Relaxed surfaces of InSbTe3 (R3m)

Miller indices refer to the conventional cell with roughly a = 4.3 Å, c = 31.4 Å. A slab's termination, or an adsorbate's site, needn't be the most stable one. Unless it was free, the lattice is the bulk crystal's, which may come from another functional.

A (11-20) slab (4 In, 4 Sb and 12 Te atoms), relaxed in r2SCAN+rVV10 with the first 10 atoms held:
20
Lattice="7.4072 0 0 2.4691 10.1391 0 0 0 20.7549" pbc="T T F"
In 3.704 0.032 9.308
Te 1.235 1.53 9.308
Te 6.173 4.59 9.308
Sb 3.704 6.267 9.308
Te 8.642 8.266 9.308
In 7.407 0.032 11.447
Te 4.938 1.53 11.447
Te 2.469 4.59 11.447
Sb 7.407 6.267 11.447
Te 4.938 8.266 11.447
Te 5.032 1.149 6.897
Te 4.731 8.317 7.223
Te 2.492 4.647 7.276
In 2.481 10.033 7.39
Sb 7.606 6.204 7.46
Sb 3.902 6.204 13.295
In 6.184 10.033 13.365
Te 6.196 4.647 13.479
Te 8.434 8.317 13.532
Te 1.329 1.149 13.857

A (11-20) slab with H added as an adsorbate (1 H, 4 In, 4 Sb and 12 Te atoms), relaxed in r2SCAN+rVV10 with the first 10 atoms held:
21
Lattice="7.4072 0 0 2.4691 10.1391 0 0 0 20.7549" pbc="T T F"
Te 5.032 1.149 5.647
Te 2.492 4.647 6.026
Te 4.731 8.317 5.973
In 2.481 10.033 6.14
Sb 7.606 6.204 6.21
In 3.704 0.032 8.058
Te 1.235 1.53 8.058
Te 6.173 4.59 8.058
Sb 3.704 6.267 8.058
Te 8.642 8.266 8.058
Te 5.065 1.746 10.028
Te 4.856 8.339 10.141
Te 2.368 4.639 10.434
In 0.155 0.359 10.581
Sb 7.396 6.459 10.55
In 3.753 0.049 11.863
Te 8.48 8.539 12.376
Te 6.293 4.684 12.462
Sb 3.759 5.834 12.612
Te 1.537 1.364 12.833
H 3.286 4.501 13.607

A (11-20) slab with H added as an adsorbate (1 H, 4 In, 4 Sb and 12 Te atoms), relaxed in r2SCAN+rVV10 with the first 10 atoms held:
21
Lattice="7.4072 0 0 2.4691 10.1391 0 0 0 20.7549" pbc="T T F"
Te 5.032 1.149 5.647
Te 2.492 4.647 6.026
Te 4.731 8.317 5.973
In 2.481 10.033 6.14
Sb 7.606 6.204 6.21
In 3.704 0.032 8.058
Te 1.235 1.53 8.058
Te 6.173 4.59 8.058
Sb 3.704 6.267 8.058
Te 8.642 8.266 8.058
In 0.064 0.228 10.317
Te 4.903 1.525 10.267
Te 4.752 8.165 10.295
Te 2.368 4.517 10.394
Sb 7.292 6.111 10.352
In 5.965 10.092 12.143
Sb 3.66 6.25 12.218
Te 5.982 4.702 12.424
Te 1.107 1.164 12.775
Te 7.716 8.327 13.393
H 8.938 9.488 13.35

A (11-20) slab with H added as an adsorbate (1 H, 4 In, 4 Sb and 12 Te atoms, net moment 0.5 μB), relaxed in r2SCAN+rVV10 with the first 10 atoms held:
21
Lattice="7.4072 0 0 2.4691 10.1391 0 0 0 20.7549" pbc="T T F"
Te 5.032 1.149 5.647
Te 2.492 4.647 6.026
Te 4.731 8.317 5.973
In 2.481 10.033 6.14
Sb 7.606 6.204 6.21
In 3.704 0.032 8.058
Te 1.235 1.53 8.058
Te 6.173 4.59 8.058
Sb 3.704 6.267 8.058
Te 8.642 8.266 8.058
Te 5.009 1.795 9.956
Te 4.734 8.277 10.247
In 0.096 0.38 10.543
Te 2.379 4.772 10.479
Sb 7.396 6.527 10.5
Sb 3.848 6.446 12.242
Te 8.376 8.622 12.252
Te 6.166 4.879 12.438
In 4.095 0.889 12.453
Te 1.39 1.352 12.811
H 5.008 1.552 13.77

A (11-20) slab with H added as an adsorbate (1 H, 4 In, 4 Sb and 12 Te atoms), relaxed in r2SCAN+rVV10 with the first 10 atoms held:
21
Lattice="7.4072 0 0 2.4691 10.1391 0 0 0 20.7549" pbc="T T F"
Te 5.032 1.149 5.647
Te 2.492 4.647 6.026
Te 4.731 8.317 5.973
In 2.481 10.033 6.14
Sb 7.606 6.204 6.21
In 3.704 0.032 8.058
Te 1.235 1.53 8.058
Te 6.173 4.59 8.058
Sb 3.704 6.267 8.058
Te 8.642 8.266 8.058
Te 4.815 1.69 10.125
In 7.356 0.433 10.466
Te 2.628 4.678 10.464
Sb 7.63 6.432 10.528
Te 5.051 8.338 10.501
Te 8.864 8.416 12.176
In 3.415 0.457 12.271
Sb 3.983 6.364 12.28
Te 6.425 4.814 12.482
Te 1.012 1.759 12.66
H 4.277 0.078 13.705

A (11-20) slab (4 In, 4 Sb and 12 Te atoms), relaxed in r2SCAN+rVV10 with the first 10 atoms held:
20
Lattice="7.4072 0 0 2.4691 10.1391 0 0 0 20.7549" pbc="T T F"
Te 5.032 1.149 5.647
Te 2.492 4.647 6.026
Te 4.731 8.317 5.973
In 2.481 10.033 6.14
Sb 7.606 6.204 6.21
In 3.704 0.032 8.058
Te 1.235 1.53 8.058
Te 6.173 4.59 8.058
Sb 3.704 6.267 8.058
Te 8.642 8.266 8.058
Te 4.949 1.794 10.041
Te 4.676 8.34 10.261
Te 2.368 4.759 10.541
Sb 7.414 6.469 10.495
In 7.483 0.517 10.636
In 3.674 0.127 11.915
Sb 3.854 6.41 12.279
Te 8.409 8.633 12.347
Te 6.15 4.871 12.495
Te 1.471 1.4 12.935
